Relaxed structures: Fm-3m Au(110) on I4/mmm Nd2O2Te(103)

6 cells of Au(110) on 2 of Nd2O2Te(103), with [001] along [010]; the film is strained by +1.4% and −1.6% in the plane and +0.4% along its normal. The learned potential PET-MAD placed the film on the substrate, for up to three pairs of terminations. DFT then relaxed up to 6 Å on each side of the interface, with the rest of the substrate held and the rest of the film rigid, and the same atoms of each slab alone.

The interface (Au48Nd28O28Te14), relaxed in r2SCAN+rVV10:
118
Lattice="4.0456 0 0 0 17.6846 0 0 0 44.8" pbc="T T F"
O 2.025 3.983 6.705
O 0.002 12.826 6.705
Nd 2.021 1.726 7.419
Nd 4.042 4.866 7.426
Te 2.017 7.786 7.402
Nd 4.044 10.568 7.419
Nd 2.019 13.708 7.426
Te 4.04 16.628 7.402
O 0 2.642 8.181
O 2.023 11.484 8.181
O 2.024 1.303 9.693
O 0.001 10.145 9.693
Nd 4.044 7.848 10.322
Nd 2.021 16.691 10.322
Te 2.023 5.015 10.388
Te 0.001 13.857 10.388
Nd 0 2.17 10.542
Nd 2.023 11.012 10.542
O 2.023 8.751 11.177
O 0 17.593 11.177
O 0 7.379 12.696
O 2.023 16.221 12.696
Te 2.023 2.264 13.432
Nd 0 5.143 13.368
Te 0 11.106 13.432
Nd 2.023 13.985 13.368
Nd 2.023 8.226 13.496
Nd 0 17.069 13.496
O 2.023 5.99 14.168
O 0 14.833 14.168
O 0 4.602 15.639
O 2.023 13.445 15.639
Nd 0 2.367 16.311
Nd 2.023 11.209 16.311
Nd 2.023 5.45 16.439
Te 0 8.329 16.375
Nd 0 14.292 16.439
Te 2.023 17.172 16.375
O 2.023 3.214 17.11
O 0 12.056 17.11
O 0 1.826 18.581
O 2.023 10.668 18.581
Te 0 5.553 19.317
Nd 2.023 8.432 19.253
Te 2.023 14.395 19.317
Nd 0 17.275 19.253
Nd 2.023 2.673 19.381
Nd 0 11.516 19.381
O 2.023 0.438 20.053
O 0 9.28 20.053
O 1.996 7.903 21.541
O 0.027 16.745 21.541
Nd 1.969 5.657 22.214
Nd 0.054 14.499 22.214
Te 4.004 2.751 22.301
Nd 4.024 8.748 22.332
Te 2.064 11.594 22.302
Nd 2.045 17.59 22.332
O 3.99 6.52 23.001
O 2.079 15.362 23
O 1.949 5.116 24.467
O 0.074 13.958 24.468
Nd 2.019 2.882 25.192
Nd 0.004 11.724 25.193
Nd 3.953 5.949 25.282
Te 1.802 8.831 25.339
Nd 2.116 14.792 25.282
Te 0.223 17.672 25.34
O 4.024 3.714 25.836
O 2.045 12.556 25.837
Au 0.957 1.102 27.8
Au 1.071 9.943 27.8
Au 1.043 4.104 27.91
Au 1.132 7.049 27.851
Au 0.985 12.946 27.911
Au 0.895 15.893 27.851
Au 2.985 2.561 29.159
Au 3.078 5.579 29.17
Au 3.124 8.494 29.239
Au 3.088 11.403 29.158
Au 2.995 14.422 29.169
Au 2.949 17.338 29.239
Au 0.965 1.131 30.686
Au 1.006 4.058 30.713
Au 1.041 7.01 30.732
Au 1.063 9.974 30.686
Au 1.02 12.9 30.713
Au 0.987 15.852 30.732
Au 3.025 2.585 32.139
Au 3.043 5.522 32.133
Au 3.05 8.491 32.148
Au 3.048 11.427 32.139
Au 3.03 14.364 32.133
Au 3.023 17.333 32.148
Au 1.013 1.108 33.609
Au 1.013 4.056 33.609
Au 1.013 7.003 33.609
Au 1.013 9.951 33.609
Au 1.013 12.898 33.609
Au 1.013 15.846 33.609
Au 3.034 2.582 35.034
Au 3.034 5.529 35.034
Au 3.034 8.477 35.034
Au 3.034 11.424 35.034
Au 3.034 14.372 35.034
Au 3.034 17.319 35.034
Au 1.013 1.104 36.612
Au 1.013 4.051 36.612
Au 1.013 6.998 36.612
Au 1.013 9.946 36.612
Au 1.013 12.893 36.612
Au 1.013 15.841 36.612
Au 3.038 2.576 37.886
Au 3.038 5.524 37.886
Au 3.038 8.471 37.886
Au 3.038 11.419 37.886
Au 3.038 14.366 37.886
Au 3.038 17.314 37.886

The strained slab of Fm-3m Au(110) alone (Au48), relaxed in r2SCAN+rVV10:
48
Lattice="4.0456 0 0 0 17.6846 0 0 0 23.04" pbc="T T F"
Au 1.013 1.063 6.501
Au 1.013 4.011 6.501
Au 1.013 6.958 6.501
Au 1.013 9.906 6.501
Au 1.013 12.853 6.501
Au 1.013 15.8 6.501
Au 3.035 2.537 7.779
Au 3.035 5.484 7.779
Au 3.035 8.432 7.779
Au 3.035 11.379 7.779
Au 3.035 14.327 7.779
Au 3.035 17.274 7.779
Au 1.012 1.063 9.35
Au 1.012 4.011 9.35
Au 1.012 6.958 9.35
Au 1.012 9.906 9.35
Au 1.012 12.853 9.35
Au 1.012 15.8 9.35
Au 3.034 2.537 10.756
Au 3.034 5.485 10.756
Au 3.034 8.432 10.756
Au 3.034 11.38 10.756
Au 3.034 14.327 10.756
Au 3.034 17.274 10.756
Au 1.011 1.063 12.264
Au 1.011 4.011 12.264
Au 1.011 6.958 12.264
Au 1.011 9.905 12.264
Au 1.011 12.853 12.264
Au 1.011 15.8 12.264
Au 3.032 2.537 13.688
Au 3.032 5.484 13.688
Au 3.032 8.432 13.688
Au 3.032 11.379 13.688
Au 3.032 14.326 13.688
Au 3.032 17.274 13.688
Au 1.011 1.058 15.267
Au 1.011 4.006 15.267
Au 1.011 6.953 15.267
Au 1.011 9.901 15.267
Au 1.011 12.848 15.267
Au 1.011 15.796 15.267
Au 3.037 2.531 16.54
Au 3.037 5.479 16.54
Au 3.037 8.426 16.54
Au 3.037 11.374 16.54
Au 3.037 14.321 16.54
Au 3.037 17.268 16.54
